Relaxed structures from a DFT study of Ni(CH3N(CH3)CH2CHN(CH3)CH3) adsorbed on Al/Ni-terminated NiAl(110)

They can include metastable forms and reference structures, such as a clean host or a free molecule. Learned potentials proposed many of the starting structures, and made any amorphous part.

A slab (Al32C6H15N2Ni33), relaxed in rev-vdW-DF2 with the first 32 atoms held:
88
Lattice="9.9787 0 0 -3.3262 9.408 0 0 0 25" pbc="T T F"
Ni 0 0 6
Al 2.495 0 6
Ni 4.989 0 6
Al 7.484 0 6
Al -0.832 2.352 6
Ni 1.663 2.352 6
Al 4.158 2.352 6
Ni 6.652 2.352 6
Ni -1.663 4.704 6
Al 0.832 4.704 6
Ni 3.326 4.704 6
Al 5.821 4.704 6
Al -2.495 7.056 6
Ni 0 7.056 6
Al 2.495 7.056 6
Ni 4.989 7.056 6
Al 0.832 1.176 8.037
Ni 3.326 1.176 8.037
Al 5.821 1.176 8.037
Ni 8.316 1.176 8.037
Ni 0 3.528 8.037
Al 2.495 3.528 8.037
Ni 4.989 3.528 8.037
Al 7.484 3.528 8.037
Al -0.832 5.88 8.037
Ni 1.663 5.88 8.037
Al 4.158 5.88 8.037
Ni 6.653 5.88 8.037
Ni -1.663 8.232 8.037
Al 0.832 8.232 8.037
Ni 3.326 8.232 8.037
Al 5.821 8.232 8.037
Al -0.814 2.343 10.048
Al 4.188 2.386 9.994
Ni 6.681 2.357 10.022
Ni -1.659 4.691 10.028
Ni 3.316 4.707 10.047
Al 5.823 4.708 10.035
Al 7.464 7.034 10.031
Ni -0.012 7.055 10.037
Ni 4.962 7.051 10.029
Ni 1.648 9.406 10.047
Ni 6.653 9.4 10.049
Ni 1.69 2.375 10.072
Al 0.839 4.708 10.062
Al 2.472 7.061 10.06
Al -0.843 9.404 10.118
Al 4.148 9.402 10.065
Ni 3.453 1.356 11.934
Ni 8.321 1.178 11.981
Ni 0.014 3.526 11.962
Ni 4.996 3.561 11.955
Ni 6.618 5.846 11.978
Ni 1.647 5.878 12.001
Ni -1.771 8.072 12.018
Ni 3.273 8.225 11.998
Al 0.826 1.161 12.142
Al 5.851 1.191 12.149
Al 4.134 5.882 12.15
Al 7.486 3.523 12.161
Al -0.838 5.847 12.158
Al 5.769 8.217 12.157
Al 0.753 8.265 12.187
Al 2.489 3.527 12.512
Ni 2.417 0.296 13.671
H 0.325 3.046 14.704
N 2.44 3.239 14.677
C 2.745 1.788 14.911
H 4.456 3.847 14.903
H 0.944 4.697 14.891
H 3.834 1.724 15.064
H 3.249 5.144 15.119
C 1.113 3.65 15.179
C 3.47 4.085 15.327
H -2.342 7.238 15.414
H 6.655 8.719 15.439
H 0.064 7.376 15.631
N -1.243 9.023 15.564
H 0.856 8.955 15.84
C -2.441 8.232 15.873
C 1.981 1.043 16.006
H 0.916 1.307 15.992
C -0.038 8.368 16.092
H 1.059 3.555 16.279
H 3.476 3.914 16.419
H -2.575 8.125 16.968
H 2.345 1.159 17.052
H -0.101 8.26 17.194

A slab (Al32C6H15N2Ni33), relaxed in rev-vdW-DF2 with the first 32 atoms held:
88
Lattice="9.9787 0 0 -3.3262 9.408 0 0 0 25" pbc="T T F"
Ni 0 0 6
Al 2.495 0 6
Ni 4.989 0 6
Al 7.484 0 6
Al -0.832 2.352 6
Ni 1.663 2.352 6
Al 4.158 2.352 6
Ni 6.652 2.352 6
Ni -1.663 4.704 6
Al 0.832 4.704 6
Ni 3.326 4.704 6
Al 5.821 4.704 6
Al -2.495 7.056 6
Ni 0 7.056 6
Al 2.495 7.056 6
Ni 4.989 7.056 6
Al 0.832 1.176 8.037
Ni 3.326 1.176 8.037
Al 5.821 1.176 8.037
Ni 8.316 1.176 8.037
Ni 0 3.528 8.037
Al 2.495 3.528 8.037
Ni 4.989 3.528 8.037
Al 7.484 3.528 8.037
Al -0.832 5.88 8.037
Ni 1.663 5.88 8.037
Al 4.158 5.88 8.037
Ni 6.653 5.88 8.037
Ni -1.663 8.232 8.037
Al 0.832 8.232 8.037
Ni 3.326 8.232 8.037
Al 5.821 8.232 8.037
Al 7.481 0.003 10.037
Ni 6.624 2.347 10.025
Al 9.125 2.325 10.023
Ni 1.651 2.355 10.04
Ni -1.66 4.697 10.048
Ni 3.314 4.711 10.049
Al 2.523 7.089 9.998
Ni 5.014 7.062 10.031
Ni 6.653 9.389 10.031
Al 4.136 2.36 10.053
Al 0.828 4.706 10.124
Al 5.815 4.702 10.066
Al -2.476 7.049 10.053
Ni 0.03 7.078 10.065
Al -0.832 9.407 10.067
Ni 1.644 9.405 10.051
Ni 8.281 1.142 11.977
Ni 3.31 1.182 11.986
Ni -0.123 3.359 12.003
Ni 4.941 3.522 11.992
Ni 6.665 5.884 11.989
Ni 1.792 6.091 11.971
Ni -1.647 8.232 11.989
Ni 3.327 8.265 11.96
Al 5.799 1.181 12.134
Al -0.82 5.875 12.125
Al 0.822 1.142 12.159
Al 7.43 3.513 12.152
Al 2.428 3.565 12.181
Al 4.19 5.89 12.16
Al 5.824 8.227 12.169
Al 0.806 8.249 12.546
Ni 0.784 4.898 13.637
H 3.819 1.006 14.752
N 0.792 8.318 14.834
H 2.335 0.043 14.935
H 2.786 7.595 14.901
H -0.905 7.114 14.995
H 2.624 9.358 14.96
H -1.846 5.267 15.093
C 3.384 0.127 15.251
C 0.833 5.845 15.277
C 2.186 8.416 15.316
C 0.098 7.151 15.449
N 0.129 4.601 15.486
H 8.292 3.57 15.568
C -1.31 4.583 15.762
H 1.821 5.822 15.756
H 0.432 2.583 15.974
H 1.911 3.579 15.953
C 0.85 3.565 16.235
H 3.442 0.251 16.349
H 2.213 8.395 16.423
H -0.031 7.383 16.533
H -1.511 4.854 16.817
H 0.755 3.731 17.325

A slab (Al32C6H15N2Ni33), relaxed in rev-vdW-DF2 with the first 32 atoms held:
88
Lattice="9.9787 0 0 -3.3262 9.408 0 0 0 25" pbc="T T F"
Ni 0 0 6
Al 2.495 0 6
Ni 4.989 0 6
Al 7.484 0 6
Al -0.832 2.352 6
Ni 1.663 2.352 6
Al 4.158 2.352 6
Ni 6.652 2.352 6
Ni -1.663 4.704 6
Al 0.832 4.704 6
Ni 3.326 4.704 6
Al 5.821 4.704 6
Al -2.495 7.056 6
Ni 0 7.056 6
Al 2.495 7.056 6
Ni 4.989 7.056 6
Al 0.832 1.176 8.037
Ni 3.326 1.176 8.037
Al 5.821 1.176 8.037
Ni 8.316 1.176 8.037
Ni 0 3.528 8.037
Al 2.495 3.528 8.037
Ni 4.989 3.528 8.037
Al 7.484 3.528 8.037
Al -0.832 5.88 8.037
Ni 1.663 5.88 8.037
Al 4.158 5.88 8.037
Ni 6.653 5.88 8.037
Ni -1.663 8.232 8.037
Al 0.832 8.232 8.037
Ni 3.326 8.232 8.037
Al 5.821 8.232 8.037
Ni 1.668 2.341 10.046
Ni 6.653 2.332 10.046
Al -0.812 2.387 9.998
Ni -1.669 4.727 10.022
Al 0.837 4.706 10.038
Ni 3.331 4.676 10.027
Al 2.485 7.033 10.038
Ni -0.008 7.054 10.026
Ni 4.986 7.057 10.048
Al 7.477 7.066 10.046
Ni 1.67 9.401 10.04
Ni 0.016 0.029 10.065
Al 2.5 0.008 10.06
Al 4.17 2.333 10.059
Al 5.818 4.691 10.062
Al 4.157 9.397 10.117
Ni 8.444 1.341 11.938
Ni 3.337 1.161 11.999
Ni 0.03 3.535 11.952
Ni 5 3.475 11.994
Ni 1.647 5.836 11.982
Ni 6.656 5.882 11.975
Ni 3.212 8.087 12.025
Ni -1.653 8.242 11.96
Al 7.486 3.551 12.145
Al 5.829 8.223 12.123
Al 5.884 1.118 12.208
Al 2.507 3.504 12.152
Al 4.164 5.827 12.15
Al -0.835 5.879 12.161
Al 0.806 8.212 12.159
Al 0.846 1.153 12.508
Ni 4.488 9.387 13.681
N 0.551 1.03 14.677
H -0.717 2.721 14.72
C 9.415 0.048 14.844
H 6.564 8.462 14.818
H 1.015 3.076 14.903
H -1.269 8.979 14.949
H 2.604 1.255 15.137
C 0.217 2.376 15.185
H 3.145 6.929 15.326
C 1.782 0.555 15.354
H 4.918 7.003 15.419
H 1.831 8.919 15.646
N 3.927 8.867 15.578
C 3.989 7.419 15.831
H 5.951 1.092 15.868
C 6.01 0.023 16.116
C 8.485 0.165 16.055
H 8.209 1.21 16.246
H 0.119 2.368 16.285
H 1.624 0.487 16.446
H 3.947 7.213 16.919
H 5.518 9.137 17.016
H 2.627 9.303 17.215

A slab (Al32C6H15N2Ni33), relaxed in rev-vdW-DF2 with the first 32 atoms held:
88
Lattice="9.9787 0 0 -3.3262 9.408 0 0 0 25" pbc="T T F"
Ni 0 0 6
Al 2.495 0 6
Ni 4.989 0 6
Al 7.484 0 6
Al -0.832 2.352 6
Ni 1.663 2.352 6
Al 4.158 2.352 6
Ni 6.652 2.352 6
Ni -1.663 4.704 6
Al 0.832 4.704 6
Ni 3.326 4.704 6
Al 5.821 4.704 6
Al -2.495 7.056 6
Ni 0 7.056 6
Al 2.495 7.056 6
Ni 4.989 7.056 6
Al 0.832 1.176 8.037
Ni 3.326 1.176 8.037
Al 5.821 1.176 8.037
Ni 8.316 1.176 8.037
Ni 0 3.528 8.037
Al 2.495 3.528 8.037
Ni 4.989 3.528 8.037
Al 7.484 3.528 8.037
Al -0.832 5.88 8.037
Ni 1.663 5.88 8.037
Al 4.158 5.88 8.037
Ni 6.653 5.88 8.037
Ni -1.663 8.232 8.037
Al 0.832 8.232 8.037
Ni 3.326 8.232 8.037
Al 5.821 8.232 8.037
Ni 9.969 0.011 10.038
Ni 1.651 2.363 10.049
Al 0.84 4.724 10.043
Ni 3.337 4.706 10.021
Ni 8.312 4.697 10.047
Ni 4.986 7.041 10.014
Ni 0 7.08 10.02
Ni 1.642 9.407 10.026
Al 4.14 9.392 10.04
Al 2.481 0.015 10.055
Al 4.155 2.352 10.066
Ni 6.661 2.355 10.059
Al 9.143 2.356 10.117
Al 5.827 4.697 10.059
Al -2.496 7.059 10.059
Al 2.493 7.057 10.052
Ni 8.236 1.03 12.016
Ni 3.297 1.179 11.995
Ni 5.016 3.522 11.994
Ni 0.092 3.656 12.028
Ni 1.679 5.907 11.989
Ni 6.666 5.856 11.987
Ni 3.306 8.206 11.989
Ni -1.673 8.26 11.986
Al -0.82 5.928 12.125
Al 5.816 8.187 12.119
Al 0.794 1.201 12.157
Al 5.784 1.153 12.152
Al 2.529 3.545 12.158
Al 7.526 3.502 12.201
Al 4.164 5.873 12.154
Al 0.819 8.242 12.179
Ni 9.06 2.448 13.792
H 7.052 5.599 14.408
H 5.693 3.41 14.643
H -2.842 8.813 14.91
H 1.896 1.306 15.154
H 5.379 8.945 15.188
N -0.191 1.328 15.444
C 8.521 3.325 15.528
C 7.317 5.438 15.483
C 6.365 9.275 15.544
H -0.595 4.004 15.621
H 1.253 2.858 15.736
C 6.049 3.393 15.699
H -1.68 5.896 15.665
C 1.161 1.768 15.829
N 7.348 4.031 15.818
H 6.081 2.349 16.032
H 6.554 5.946 16.093
H 7.835 1.382 16.196
C 8.736 2.007 16.241
H 5.319 3.939 16.314
H 6.513 8.945 16.593
H 1.382 1.47 16.874
H 9.025 2.103 17.315

A slab (Al32C6H15N2Ni33), relaxed in rev-vdW-DF2 with the first 32 atoms held:
88
Lattice="9.9787 0 0 -3.3262 9.408 0 0 0 25" pbc="T T F"
Ni 0 0 6
Al 2.495 0 6
Ni 4.989 0 6
Al 7.484 0 6
Al -0.832 2.352 6
Ni 1.663 2.352 6
Al 4.158 2.352 6
Ni 6.652 2.352 6
Ni -1.663 4.704 6
Al 0.832 4.704 6
Ni 3.326 4.704 6
Al 5.821 4.704 6
Al -2.495 7.056 6
Ni 0 7.056 6
Al 2.495 7.056 6
Ni 4.989 7.056 6
Al 0.832 1.176 8.037
Ni 3.326 1.176 8.037
Al 5.821 1.176 8.037
Ni 8.316 1.176 8.037
Ni 0 3.528 8.037
Al 2.495 3.528 8.037
Ni 4.989 3.528 8.037
Al 7.484 3.528 8.037
Al -0.832 5.88 8.037
Ni 1.663 5.88 8.037
Al 4.158 5.88 8.037
Ni 6.653 5.88 8.037
Ni -1.663 8.232 8.037
Al 0.832 8.232 8.037
Ni 3.326 8.232 8.037
Al 5.821 8.232 8.037
Ni 0.012 0.019 10.023
Al 2.51 0.005 10.046
Al 4.161 2.337 10.048
Ni 1.666 2.35 10.023
Ni 6.656 2.352 10.03
Ni 3.314 4.692 10.032
Ni 8.294 4.717 10.033
Ni 0.003 7.049 10.026
Ni 4.986 7.052 10.034
Al -0.83 2.368 10.053
Al 0.818 4.697 10.055
Al 5.814 4.703 10.075
Al 2.504 7.05 10.084
Al 7.48 7.062 10.066
Ni 1.697 9.387 10.054
Al 4.164 9.402 10.091
Ni 3.341 1.168 11.985
Ni 8.339 1.243 11.988
Ni -0.015 3.538 11.998
Ni 4.973 3.473 11.983
Ni 1.606 5.842 11.993
Ni 6.606 5.921 12.022
Ni -1.624 8.264 11.973
Al 5.845 1.163 12.148
Al 7.465 3.553 12.148
Al 4.098 5.786 12.134
Al -0.867 5.888 12.139
Al 0.839 8.224 12.11
Ni 3.355 8.191 12.09
Al 5.876 8.327 12.101
Al 0.852 1.201 12.171
Al 2.477 3.497 12.163
Ni 4.896 7.139 13.848
H 1.668 6.158 14.48
H 1.475 8.762 14.525
H 7.671 5.426 14.903
H -2.151 7.822 14.962
H 6.14 4.612 15.298
N 6.098 6.716 15.441
C 3.927 7.684 15.549
C 6.807 5.437 15.581
C 1.931 6.234 15.563
C 1.694 8.634 15.609
H 4.189 8.749 15.633
H 6.495 8.794 15.627
C 7.021 7.834 15.71
H 2.593 5.391 15.796
N 2.566 7.507 15.844
H 5.487 0.154 15.967
H 0.737 8.479 16.129
H 1.008 6.139 16.154
C 4.887 6.781 16.302
H 4.482 5.764 16.386
H 7.155 5.302 16.625
H -2.53 7.739 16.729
H 5.135 7.127 17.331
